Relaxed surfaces of PdHf7O16 (Cc)

Miller indices refer to the conventional cell with roughly a = 10.1 Å, b = 10.5 Å, c = 11.3 Å, beta = 116.7°. A slab's termination, or an adsorbate's site, needn't be the most stable one. Unless it was free, the lattice is the bulk crystal's, which may come from another functional.

A (010) slab (28 Hf, 64 O and 4 Pd atoms), relaxed in r2SCAN:
96
Lattice="10.1462 0 0 4.7857 10.0101 0 0 0 25.3221" pbc="T T F"
O 8.195 1.924 7.587
O 5.293 4.263 7.586
O 13.191 6.828 7.557
O 8.018 6.928 7.613
O 10.251 9.269 7.613
O 5.076 9.363 7.557
O 3.139 1.81 7.742
O 10.347 4.382 7.736
Pd 1.663 3.096 8.084
Hf 6.522 8.116 8.217
Hf 11.746 8.081 8.215
Hf 6.743 3.092 8.306
Hf 9.373 0.67 8.633
Hf 4.111 5.513 8.63
Hf 4.298 0.481 8.741
Hf 9.18 5.712 8.744
O 5.864 1.676 9.337
O 0.868 1.803 9.285
O 2.474 4.378 9.288
O 7.621 4.509 9.336
O 5.65 6.74 9.298
O 10.827 6.765 9.292
O 7.443 9.43 9.294
O 12.619 9.454 9.298
O 8.404 1.748 10.377
O 5.081 4.436 10.377
O 3.191 6.676 10.359
O 4.933 9.518 10.358
O 3.431 1.65 10.467
O 10.055 4.533 10.463
O 8.285 6.813 10.453
O 9.985 9.382 10.454
Hf 6.81 0.534 10.946
Hf 1.782 0.602 10.946
Hf 11.702 5.582 10.945
Hf 6.672 5.651 10.946
Hf 4.061 8.097 11.518
Hf 4.192 3.109 11.597
Hf 9.292 3.076 11.597
Pd 9.135 8.098 11.784
O 5.885 1.949 12.134
O 10.925 1.948 12.124
O 2.56 4.239 12.125
O 7.599 4.236 12.135
O 5.681 6.962 12.092
O 10.791 7 12.065
O 7.48 9.194 12.065
O 12.589 9.233 12.092
O 3.288 1.957 13.23
O 10.196 4.228 13.23
O 8.278 6.954 13.188
O 13.318 6.953 13.198
O 4.953 9.244 13.197
O 9.992 9.241 13.188
O 8.398 1.995 13.258
O 5.087 4.189 13.257
Pd 6.743 3.093 13.538
Hf 6.585 8.114 13.725
Hf 11.685 8.081 13.725
Hf 1.668 3.092 13.804
Hf 4.28 0.646 14.376
Hf 9.309 0.577 14.377
Hf 9.203 5.539 14.377
Hf 4.175 5.607 14.376
O 5.892 1.808 14.869
O 7.592 4.377 14.868
O 5.824 6.655 14.856
O 10.797 6.753 14.945
O 7.474 9.441 14.945
O 12.448 9.538 14.859
O 0.798 1.671 14.963
O 2.54 4.513 14.964
O 3.257 1.735 16.024
O 8.434 1.76 16.03
O 5.05 4.425 16.028
O 10.227 4.449 16.024
O 8.257 6.682 15.985
O 3.261 6.808 16.037
O 4.867 9.383 16.034
O 10.014 9.514 15.986
Hf 6.788 0.707 16.578
Hf 6.691 5.486 16.581
Hf 1.718 0.508 16.692
Hf 11.766 5.675 16.69
Hf 9.136 8.097 17.016
Hf 4.129 3.111 17.105
Hf 9.353 3.076 17.108
Pd 4.056 8.101 17.239
O 5.532 6.815 17.58
O 12.74 9.387 17.586
O 5.625 1.923 17.709
O 7.858 4.264 17.709
O 10.588 6.929 17.735
O 7.686 9.268 17.736
O 10.798 1.823 17.766
O 2.683 4.358 17.766

A (010) slab (28 Hf, 64 O and 4 Pd atoms), relaxed in r2SCAN:
96
Lattice="10.1462 0 0 4.7857 10.0101 0 0 0 25.2994" pbc="T T F"
O 6.297 0.147 7.573
O 9.063 2.625 7.592
O 6.03 5.045 7.588
O 8.793 7.521 7.576
O 1.011 0.069 7.696
O 3.756 2.478 7.696
O 11.338 5.194 7.696
O 3.93 7.604 7.7
Hf 7.703 1.357 8.314
Hf 7.385 6.313 8.318
Hf 2.396 1.224 8.48
Hf 12.693 6.448 8.485
Hf 9.937 8.84 8.583
Hf 4.962 3.732 8.677
Hf 10.131 3.94 8.678
Pd 4.864 8.843 8.983
O 6.569 2.652 9.308
O 8.526 5.022 9.31
O 6.447 7.707 9.336
O 11.489 7.739 9.312
O 8.386 9.944 9.308
O 13.429 9.98 9.34
O 1.467 2.693 9.482
O 3.486 4.984 9.487
O 1.075 0.054 10.326
O 9.094 2.662 10.344
O 6.005 5.018 10.337
O 3.871 7.624 10.33
O 6.068 0.016 10.358
O 9.023 7.659 10.361
O 4.105 2.706 10.48
O 10.993 4.969 10.479
Pd 2.475 3.836 10.802
Hf 7.459 8.784 10.946
Hf 12.416 8.902 10.949
Hf 7.546 3.837 10.962
Hf 10.17 1.425 11.52
Hf 4.922 6.248 11.517
Hf 5.072 1.315 11.577
Hf 10.021 6.357 11.577
O 8.586 0.202 12.131
O 3.407 0.259 12.055
O 6.707 2.43 12.147
O 1.602 2.601 12.136
O 3.348 5.068 12.14
O 8.389 5.241 12.149
O 11.686 7.412 12.055
O 6.508 7.468 12.126
O 6.029 0.062 13.159
O 0.923 0.236 13.151
O 4.22 2.407 13.244
O 9.188 2.463 13.174
O 5.906 5.207 13.168
O 10.873 5.264 13.244
O 4.027 7.435 13.152
O 9.068 7.606 13.163
Hf 2.555 1.352 13.723
Hf 12.538 6.32 13.722
Hf 7.602 1.243 13.783
Hf 7.489 6.43 13.779
Hf 4.866 8.842 14.338
Hf 10.139 3.779 14.353
Hf 4.95 3.897 14.35
Pd 9.941 8.841 14.497
O 11.571 7.711 14.82
O 8.313 9.974 14.82
O 1.557 2.654 14.938
O 3.387 5.021 14.941
O 8.685 0.013 14.962
O 6.551 2.619 14.97
O 8.54 5.059 14.974
O 6.414 7.667 14.956
O 8.933 7.698 15.818
O 10.952 9.989 15.813
O 1.06 0.017 15.989
O 4.023 2.734 15.987
O 9.127 2.702 15.963
O 11.066 4.939 15.991
O 5.963 4.975 15.959
O 3.889 7.657 15.992
Pd 7.544 3.838 16.316
Hf 12.428 8.737 16.623
Hf 7.451 8.945 16.621
Hf 2.471 3.835 16.717
Hf 5.227 1.443 16.814
Hf 9.862 6.229 16.819
Hf 10.065 1.308 16.981
Hf 5.023 6.362 16.985
O 3.872 0.189 17.603
O 6.61 2.599 17.6
O 8.477 5.074 17.603
O 11.222 7.483 17.604
O 8.71 0.04 17.711
O 1.327 2.516 17.723
O 3.616 5.152 17.727
O 6.383 7.63 17.707

A (221) slab (56 Hf, 128 O and 8 Pd atoms), relaxed in r2SCAN with the first 81 atoms held:
192
Lattice="7.3276 0 0 -1.0039 24.5609 0 0 0 26.237" pbc="T T F"
O 4.999 18.367 10.808
O 1.239 24.413 10.846
O 5.647 5.962 10.889
O 1.673 12.039 10.91
Hf 0.435 5.043 11.329
Hf 3.893 11.171 11.309
Pd 0.257 17.258 11.349
Hf 2.475 1.872 11.429
Hf 5.823 8.035 11.414
Hf 1.924 14.071 11.45
Hf 3.363 23.476 11.375
Hf 3.397 17.456 11.544
Hf 5.338 20.229 11.457
Hf -0.561 23.599 11.519
O 4.06 3.223 11.634
Hf 3.83 5.205 11.555
O 0.059 9.428 11.579
Hf 5.335 14.307 11.6
O 3.544 15.458 11.566
O -0.35 21.582 11.61
Hf 5.821 1.959 11.668
Hf 1.918 8.183 11.668
Hf 1.388 20.37 11.673
Pd -0.094 11.453 11.82
O 4.228 0.793 12
O 0.378 1.18 12.215
O 0.283 6.942 12.183
O 3.714 13.037 12.204
O -0.124 13.429 12.204
O -0.218 19.09 12.192
O 3.256 19.62 12.23
O 3.727 7.289 12.287
O 6.21 16.082 12.303
O 6.661 3.756 12.447
O 2.801 9.923 12.423
O 2.218 22.196 12.406
O 2.068 4.718 12.657
O 5.533 10.958 12.734
O 4.992 23.206 12.683
O 1.64 17.115 12.769
O 2.387 2.033 13.532
O 4.8 5.365 13.504
O 0.922 11.513 13.526
O 1.866 14.392 13.513
O 4.239 17.624 13.468
O 5.255 20.545 13.543
O 0.265 23.722 13.479
O 5.73 8.248 13.554
O 1.686 8.207 13.792
O 5.254 14.253 13.83
O 5.687 1.879 13.894
O 1.33 20.363 13.873
Hf 0.58 1.011 14.293
Pd 4.272 7.098 14.333
Hf 3.445 19.444 14.313
Hf 5.939 3.911 14.434
Hf 2.025 10.07 14.44
Hf 0.05 13.316 14.359
Hf 5.485 16.273 14.413
Hf 1.505 22.436 14.398
O 0.23 5.298 14.549
Hf 0.084 7.296 14.528
Hf 3.453 13.439 14.503
Hf -0.487 19.606 14.538
Hf 2.021 4.147 14.583
O 3.665 11.422 14.594
O -0.257 17.624 14.618
O 3.069 23.829 14.563
Hf 5.402 10.21 14.657
Hf 1.503 16.36 14.652
Hf 4.928 22.584 14.652
Pd 3.92 1.293 14.804
O -0.089 15.194 14.984
O 0.401 2.877 15.188
O 3.891 3.269 15.188
O 3.796 8.931 15.176
O 3.294 21.343 15.167
O 2.897 5.922 15.286
O 6.232 12.036 15.39
O 2.343 18.157 15.431
O 5.812 24.324 15.407
O 1.071 22.832 7.432
O 1.241 7.364 7.501
O 4.608 13.485 7.51
O 0.589 19.589 7.52
O 1.886 4.154 7.601
O 5.368 10.195 7.646
O 2.166 10.254 7.608
O 5.529 16.414 7.639
O 5.184 1.173 7.691
O 6 4.097 7.675
O 1.523 16.406 7.691
O 5.177 22.264 7.808
O 0.619 1.052 8.225
O 4.037 7.176 8.201
O 0.145 13.416 8.201
O 3.51 19.45 8.247
Hf -0.056 21.358 8.314
Hf 0.537 8.989 8.414
Hf 3.957 15.142 8.401
Pd 4.565 2.849 8.513
Hf 0.434 3.137 8.506
Hf 2.211 5.915 8.467
Hf 3.809 9.293 8.489
Hf 5.671 12.055 8.468
Hf -0.088 15.512 8.524
Hf 1.723 18.294 8.471
Hf 5.18 24.231 8.527
Pd 3.404 21.517 8.69
Hf 1.224 24.356 8.714
Hf 5.631 5.882 8.786
Hf 1.731 12.064 8.75
Hf 5.178 18.273 8.798
O 0.1 10.957 8.958
O 3.186 23.503 9.159
O 3.162 1.673 9.316
O 3.995 4.746 9.303
O 0.257 5.293 9.261
O 6.487 7.81 9.336
O 3.679 11.409 9.262
O 3.539 17.053 9.285
O -0.277 17.488 9.35
O 2.595 13.944 9.386
O 6.043 20.082 9.398
O -0.382 23.217 9.434
O 2.026 8.827 9.723
O 5.48 14.868 9.678
O 1.599 21.059 9.656
O 6.083 2.802 9.8
O 1.248 3.245 10.416
O 4.589 9.329 10.438
O 6.152 0.074 10.503
O 2.244 6.21 10.532
O 5.696 12.255 10.519
O 0.796 15.523 10.472
O 1.712 18.436 10.562
O 4.295 21.737 10.594
O -0.54 21.729 15.128
O -0.053 9.468 15.184
O 3.419 15.621 15.187
O 1.667 13.015 15.626
O 5.054 19.082 15.627
O 2.212 0.767 15.697
O 5.639 6.933 15.738
O 5.851 4.299 16.437
O 0.919 7.456 16.417
O 1.973 10.419 16.433
O 4.267 13.574 16.408
O 0.442 19.758 16.439
O 4.947 1.337 16.494
O 5.452 16.502 16.539
O 1.404 22.659 16.491
O 2.006 4.078 16.784
O 4.794 22.527 16.76
O 5.369 10.181 16.851
O 1.373 16.305 16.861
Hf 2.188 6.074 17.31
Hf 5.537 12.233 17.339
Pd -0.075 21.508 17.341
Hf 0.038 3.372 17.439
Hf 0.161 9.29 17.425
Hf 3.561 15.396 17.387
Hf 1.663 18.31 17.372
Hf 3.012 21.803 17.394
Hf 5.126 24.436 17.383
Hf 4.112 3.145 17.489
Hf 3.423 9.478 17.481
O -0.331 13.754 17.495
Hf 2.203 0.159 17.639
O 0.355 1.265 17.618
O 3.707 7.457 17.592
Hf 1.765 12.439 17.573
Hf 5.116 18.609 17.558
O 3.24 19.789 17.612
Hf 5.601 6.303 17.658
Pd -0.506 15.715 17.725
O 0.234 5.358 18.125
O 0.062 11.364 18.059
O 3.618 11.536 18.142
O 3.461 17.389 18.062
O -0.433 23.395 18.098
O 3.968 5.098 18.178
O -0.338 17.753 18.156
O 5.837 20.424 18.15
O 3.112 23.773 18.168
O 2.378 14.141 18.337
O 2.888 1.86 18.354
O 6.293 8.008 18.354
O 5.772 2.871 18.544
O 1.786 9.09 18.559
O 5.185 15.18 18.622
O 1.299 21.183 18.604

A (22-3) slab (56 Hf, 128 O and 8 Pd atoms), relaxed in r2SCAN with the first 81 atoms held:
192
Lattice="7.3276 0 0 0.208 25.0505 0 0 0 26.0851" pbc="T T F"
O 4.468 5.775 10.941
O 0.889 12.047 10.919
O 4.541 18.231 10.91
O 0.993 24.572 10.886
Hf 2.833 0.435 11.269
Hf 6.55 6.697 11.288
Hf 2.986 13.005 11.34
Pd 5.086 16.223 11.349
Hf 4.657 3.737 11.406
Hf 1.091 10.015 11.387
Hf 6.637 19.289 11.357
Hf 1.167 22.485 11.431
Hf 6.244 0.364 11.539
O 6.291 2.373 11.498
Hf 2.6 6.533 11.488
Hf 6.332 12.803 11.496
Hf 0.725 3.571 11.628
O 2.731 8.593 11.617
O 6.468 14.826 11.643
Hf 0.898 16.097 11.597
Hf 2.732 19.091 11.574
O 2.796 21.157 11.571
Hf 4.57 22.385 11.592
Pd 4.431 9.613 11.811
O 2.542 4.435 12.148
O 6.198 10.659 12.094
O 2.898 11.05 12.131
O 6.467 4.805 12.221
O 2.5 17.075 12.242
O 6.544 17.315 12.209
O 6.371 23.273 12.163
O 2.983 23.617 12.2
O 1.74 14.315 12.34
O 5.396 20.555 12.304
O 1.694 1.762 12.372
O 5.448 8.005 12.386
O 4.453 0.746 12.625
O 0.862 6.961 12.623
O 4.571 13.219 12.689
O 0.873 19.554 12.734
O 7.119 0.232 13.444
O 3.43 6.388 13.449
O 0.912 9.728 13.437
O 7.172 12.606 13.444
O 4.61 15.975 13.351
O 1.028 22.459 13.41
O 4.506 3.499 13.474
O 3.615 18.9 13.462
O 0.622 3.505 13.836
O 4.402 9.847 13.811
O 4.505 22.372 13.845
O 0.757 16.1 13.867
Hf 6.45 10.76 14.194
Hf 2.839 17.022 14.213
Pd 1.166 1.498 14.275
Hf 2.717 4.563 14.282
Hf 0.946 14.062 14.331
Hf 4.707 20.34 14.313
Hf 6.602 23.33 14.266
Hf 4.575 7.759 14.356
O 2.579 12.698 14.424
Hf 6.216 16.858 14.413
Hf 2.62 23.128 14.421
Hf 4.306 1.372 14.523
Hf 6.14 4.366 14.5
O 6.204 6.431 14.496
Hf 0.651 7.659 14.518
Hf 2.532 10.689 14.464
O 6.347 18.918 14.542
O 2.549 0.101 14.569
Hf 4.341 13.896 14.554
Pd 0.72 19.938 14.737
O 2.487 20.983 15.019
O 2.624 2.589 15.134
O 6.392 8.891 15.125
O 2.755 15.13 15.146
O 6.514 21.375 15.056
O 1.477 5.829 15.23
O 5.311 12.087 15.298
O 1.736 18.33 15.311
O 5.356 24.64 15.266
O 1.15 2.082 7.339
O 0.141 16.943 7.535
O 4 23.072 7.508
O 0.041 4.566 7.611
O 3.718 10.732 7.595
O 1.173 13.994 7.613
O 4.87 20.115 7.649
O 4.455 1.475 7.717
O 4.707 7.766 7.721
O 1.021 8.474 7.805
O 4.721 14.141 7.8
O 0.995 20.285 7.776
O 3.031 4.486 8.21
O 3.027 17.065 8.183
O 6.585 10.902 8.266
Hf 6.91 15.182 8.335
O 6.64 23.184 8.276
Hf 6.887 2.677 8.409
Hf 3.013 9.015 8.422
Hf 3.271 21.442 8.364
Hf 4.895 24.634 8.422
Hf 2.754 2.363 8.457
Pd 1.302 5.635 8.494
Hf 4.831 12.126 8.479
Hf 1.162 18.364 8.516
Hf 6.557 21.109 8.533
Hf 6.53 8.697 8.594
Hf 2.962 14.97 8.597
Hf 4.522 5.896 8.772
Hf 0.921 12.125 8.784
Hf 4.58 18.316 8.821
Pd 0.926 24.261 8.833
O 6.564 0.636 9.02
O 2.554 0.278 9.138
O 6.368 6.661 9.245
O 2.777 12.955 9.247
O 6.498 19.047 9.25
O 5.441 3.991 9.34
O 2.784 6.908 9.334
O 6.679 13.292 9.347
O 2.958 19.456 9.336
O 5.604 16.451 9.402
O 2.001 22.618 9.382
O 1.837 10.351 9.455
O 1.107 15.519 9.663
O 4.776 21.64 9.705
O 1.008 2.834 9.753
O 4.61 9.239 9.826
O 4.738 12.108 10.436
O 7.327 21.105 10.448
O 4.842 24.416 10.444
O 3.574 2.281 10.464
O 7.326 8.579 10.48
O 3.687 14.974 10.503
O 1.095 18.154 10.529
O 0.969 5.527 10.555
O 2.466 8.542 15.066
O 6.138 14.756 15.068
O 5.884 2.366 15.18
O 0.738 11.089 15.538
O 4.463 17.3 15.524
O 0.843 23.604 15.577
O 4.26 4.832 15.677
O 0.691 1.278 16.171
O 4.453 7.682 16.293
O 0.838 13.753 16.303
O 7.058 16.738 16.322
O 4.538 19.982 16.293
O 3.478 22.928 16.34
O 7.041 4.198 16.352
O 3.409 10.602 16.355
O 0.703 20.151 16.709
O 4.212 1.379 16.817
O 0.621 7.685 16.782
O 4.158 13.727 16.759
Pd 4.872 11.847 17.134
Hf 6.304 2.268 17.22
Hf 0.781 5.671 17.218
Hf 4.664 24.39 17.199
Hf 2.217 1.986 17.297
Hf 2.728 8.65 17.287
Hf 6.333 14.921 17.291
Hf 0.925 18.098 17.261
Hf 6.018 20.861 17.327
Hf 2.754 21.11 17.286
O 6.18 22.932 17.349
Hf 5.941 8.303 17.376
Hf 2.276 14.604 17.417
O 2.461 16.723 17.418
Hf 4.343 17.875 17.45
O 6.178 10.393 17.515
Hf 0.711 11.638 17.499
Hf 0.752 24.037 17.497
O 2.393 4.132 17.574
Pd 4.103 5.137 17.633
O 2.663 6.579 17.811
O 6.151 6.266 17.919
O 2.588 25.039 17.927
O 6.256 0.272 17.957
O 6.323 12.878 17.951
O 6.245 18.826 17.986
O 2.7 19.112 17.997
O 4.987 16.117 18.117
O 5.094 3.607 18.157
O 1.435 9.915 18.162
O 1.418 22.306 18.183
O 0.643 2.46 18.388
O 2.078 12.83 18.362
O 0.583 15.212 18.426
O 4.411 21.305 18.433
O 4.326 8.763 18.509

A (011) slab (42 Hf, 96 O and 6 Pd atoms), relaxed in r2SCAN with the first 48 atoms held:
144
Lattice="10.1462 0 0 4.7857 14.5612 0 0 0 24.6728" pbc="T T F"
O 8.633 5.338 11.135
O 1.781 2.416 11.233
O 6.783 2.408 11.245
O 3.609 5.381 11.25
O 6.587 9.638 11.237
O 11.826 9.7 11.22
O 13.618 12.642 11.201
O 8.448 12.823 11.234
O 11.225 5.133 11.417
O 11.026 12.349 11.39
O 6.002 12.461 11.439
Hf 9.975 6.943 11.466
Hf 4.957 6.987 11.532
Hf 9.843 14.239 11.466
Hf 4.769 14.321 11.519
Hf 10.042 3.44 11.639
Hf 4.999 3.476 11.58
O 6.055 5.156 11.599
Hf 4.811 10.755 11.604
Pd 10.093 10.53 11.728
O 4.36 1.474 12.115
O 9.268 1.494 12.054
O 4.103 8.779 12.106
O 9.247 8.767 12.112
O 1.745 0.128 12.602
O 6.74 7.309 12.58
O 11.743 7.277 12.614
O 11.634 14.533 12.583
Pd 2.627 1.936 12.972
Hf 7.45 5.311 13.026
Hf 12.367 12.591 13.011
Hf 2.376 5.359 13.111
Hf 7.35 12.655 13.058
Hf 7.492 1.799 13.19
Hf 7.362 9.116 13.157
Hf 12.465 9.055 13.19
O 8.593 10.954 13.173
O 3.659 3.639 13.271
O 8.751 3.666 13.273
O 13.675 10.98 13.25
O 9.241 6.41 13.381
O 11.125 10.736 13.445
O 9.133 13.684 13.437
O 14.136 13.72 13.407
O 1.127 3.355 13.474
O 6.209 3.431 13.504
O 4.138 6.42 13.538
O 6.071 10.735 13.473
O 8.634 2.321 7.506
O 3.785 1.901 7.576
O 11.572 6.131 7.637
O 6.715 6.262 7.585
O 3.741 9.032 7.573
O 11.525 13.5 7.601
O 6.734 13.617 7.597
O 8.792 9.17 7.698
O 11.23 9.002 7.82
O 1.01 1.617 7.936
O 6.206 1.794 7.922
O 6.175 8.985 7.866
Hf 10.06 3.45 7.998
Hf 4.909 10.618 8.027
Hf 5.18 0.061 8.079
Hf 4.999 3.493 8.052
O 4.095 5.358 8.103
Hf 5.047 7.283 8.109
Hf 10.077 7.354 8.076
O 9.232 5.347 8.199
Hf 9.976 10.721 8.194
O 4.152 12.561 8.218
O 9.084 12.575 8.228
Pd 5.066 14.371 8.205
O 1.803 3.77 8.918
O 11.841 11.101 8.922
O 6.744 3.987 8.994
O 6.661 11.095 8.97
Hf 2.531 1.83 9.28
Hf 7.647 1.945 9.336
Pd 7.628 5.75 9.273
Hf 12.55 9.1 9.34
Hf 12.473 12.997 9.328
Hf 2.41 5.632 9.4
Hf 7.444 9.126 9.442
Hf 7.428 12.884 9.468
O 8.873 0.249 9.557
O 3.847 0.227 9.656
O 3.655 7.426 9.666
O 8.709 7.437 9.679
O 1.308 0.009 9.838
O 6.348 0.017 9.821
O 9.378 3.048 9.795
O 4.211 3.08 9.785
O 6.161 7.273 9.842
O 11.24 7.336 9.814
O 4.133 10.252 9.769
O 9.189 10.316 9.946
O 3.518 1.487 14.766
O 8.53 8.729 14.84
O 8.66 1.467 14.857
O 11.618 5.735 14.87
O 6.776 5.814 14.859
O 3.389 9.034 14.85
O 6.444 13.091 14.855
O 11.571 13.14 14.857
O 6.139 1.346 14.981
O 5.975 8.538 15.041
O 11.083 8.634 14.988
O 0.977 1.356 15.203
Hf 4.877 3.092 15.216
Hf 10.018 3.12 15.3
Hf 9.893 6.977 15.306
Hf 4.785 10.418 15.31
Hf 9.838 10.462 15.322
Hf 9.74 14.203 15.315
Hf 14.815 14.218 15.29
Pd 5.044 6.701 15.411
O 9.209 4.97 15.739
O 8.953 12.242 15.665
O 4.183 4.954 15.812
O 4.049 12.231 15.763
O 11.561 10.871 16.36
O 6.578 3.459 16.494
O 3.491 7.143 16.504
O 6.515 10.713 16.53
Pd 12.397 12.789 16.547
Hf 2.426 1.457 16.586
Hf 7.493 1.498 16.583
O 1.541 3.511 16.568
Hf 7.433 5.311 16.63
Hf 2.3 5.452 16.608
Hf 7.394 8.725 16.582
Hf 12.519 8.866 16.574
Hf 7.175 12.679 16.623
O 8.409 14.364 16.823
O 8.58 7.071 16.876
O 13.462 14.377 16.868
O 4.071 2.518 16.961
O 9.003 9.816 17.02
O 9.048 2.588 17.056
O 6.128 6.86 17.114
O 11.297 7 17.118
O 3.948 9.849 17.111
O 5.978 14.203 17.127
O 11.024 14.182 17.066

A (11-2) slab (42 Hf, 96 O and 6 Pd atoms), relaxed in r2SCAN with the first 59 atoms held:
144
Lattice="7.3276 0 0 -3.4083 15.0134 0 0 0 30.0038" pbc="T T F"
Hf 0.954 12.087 11.905
Hf 2.833 0.178 12.192
O 1.78 10.153 12.247
Hf 6.244 0.056 12.443
O 0.994 5.458 12.381
O 4.584 9.088 12.473
O 2.754 12.847 12.638
O -0.633 13.177 12.741
O 6.291 2.034 12.795
O 4.468 5.48 12.912
Hf 4.657 3.39 12.97
O -0.001 8.305 13.06
Hf 0.725 3.184 13.156
Hf -0.777 6.316 13.431
O 1.694 1.265 13.533
O 4.453 0.218 13.583
Hf 2.6 6.117 13.595
O -2.588 11.806 13.703
O 2.542 3.93 13.834
O -0.861 4.279 13.978
O 2.731 8.111 14.123
O 0.889 11.635 14.112
Hf 1.091 9.551 14.175
O 3.711 14.569 14.286
Pd 4.431 9.075 14.513
Hf 2.986 12.493 14.712
O 0.862 6.315 14.792
O 5.448 7.386 14.763
Hf -0.996 12.265 14.825
O 4.506 2.754 14.952
O -1.129 10.045 14.993
O 2.898 10.422 15.106
Pd 1.166 0.635 15.348
O 0.622 2.689 15.309
O -0.86 14.221 15.364
O 3.43 5.592 15.491
Hf 4.306 0.463 15.566
O 1.74 13.583 15.948
Hf 2.717 3.64 15.952
Hf 6.14 3.404 16.127
O 0.912 8.87 16.13
O -2.756 12.44 16.076
O 5.908 1.296 16.389
O 2.624 1.538 16.403
O -1.124 5.431 16.526
O 4.402 8.914 16.52
Hf 4.575 6.76 16.648
O -0.156 11.692 16.697
Hf 0.651 6.631 16.787
O 1.477 4.697 17.128
Hf -0.878 9.735 17.073
O 0.691 0.001 17.263
Hf 2.532 9.613 17.324
O 4.281 3.632 17.355
O 2.451 7.39 17.52
O -0.936 7.721 17.622
O 2.579 11.591 17.676
O 4.165 0.023 17.793
Hf 0.946 12.947 17.851
O -0.669 7.991 7.308
O 1.273 10.752 7.603
O 6.256 3.974 7.773
O 4.8 10.909 7.823
Hf -0.595 5.823 7.999
O 0.327 13.649 8.002
Hf 5.061 8.902 8.308
O 1.343 6.687 8.439
Hf 0.965 8.761 8.399
Hf -0.382 11.897 8.521
O 1.174 2.577 8.629
O 4.996 6.495 8.703
Hf 2.935 11.49 8.676
O 2.955 9.182 8.789
O 3.026 13.523 8.783
O 4.423 1.902 9.014
O -0.631 9.784 9.189
Hf 1.267 14.948 9.235
Hf -0.588 2.933 9.498
Pd -2.697 14.468 9.587
O -0.099 5.107 9.764
O 6.572 0.83 9.881
Hf 2.638 2.612 9.91
O 1.137 11.79 9.907
O -1.581 12.776 9.864
O 2.507 0.431 10.103
O 2.828 4.691 10.208
O 4.849 8.518 10.2
O 0.978 8.31 10.426
Pd 1.433 6.091 10.455
O 3.659 11.076 10.538
Hf 4.653 5.804 10.628
O 5.304 3.927 10.928
Hf 3.042 9.072 11.111
O 0.896 2.848 11.153
O 1.239 14.335 11.176
O 2.993 6.969 11.411
Hf -0.859 8.945 11.356
O -1.179 6.811 11.505
O -0.83 10.924 11.715
O -2.637 14.381 11.743
O 3.518 2.123 11.834
Hf -2.469 12.256 11.774
O -0.332 2.859 17.94
Hf 4.336 12.798 18.049
Hf 6.23 0.851 18.276
O -2.007 10.88 18.399
Hf 2.287 0.688 18.485
O 0.732 9.814 18.461
O 4.576 6.519 18.648
O 2.729 13.822 18.752
O 2.364 2.653 18.891
O -1.18 13.55 18.852
Hf 0.812 4.088 19.114
O 0.512 6.112 19.133
O 3.39 9.232 19.195
Pd 4.055 3.512 19.41
O 0.504 0.816 19.542
O 2.74 4.966 19.611
O 5.09 1.758 19.667
Hf 2.72 7.081 19.689
O 5.8 4.464 19.805
O 0.821 12.251 19.752
Hf -1.371 6.736 20.193
Pd 4.859 10.296 20.171
O 4.145 12.217 20.183
O -1.181 8.799 20.324
Hf 0.66 9.956 20.485
O 2.763 0.532 20.57
O 1.364 8.153 20.757
O 0.531 3.148 20.993
O 4.137 7.018 21.048
Hf 2.288 12.772 20.96
Hf -1.002 13.277 20.974
O -1.03 11.177 21.218
O 2.76 14.841 21.157
O 4.12 3.125 21.439
Hf 0.462 0.968 21.496
Hf 4.558 0.971 21.473
O 1.992 10.974 21.65
Hf 6.097 3.864 21.696
O -0.864 5.752 21.919
O 0.684 13.805 21.936
O -2.222 14.248 22.176
O 6.18 1.899 22.549
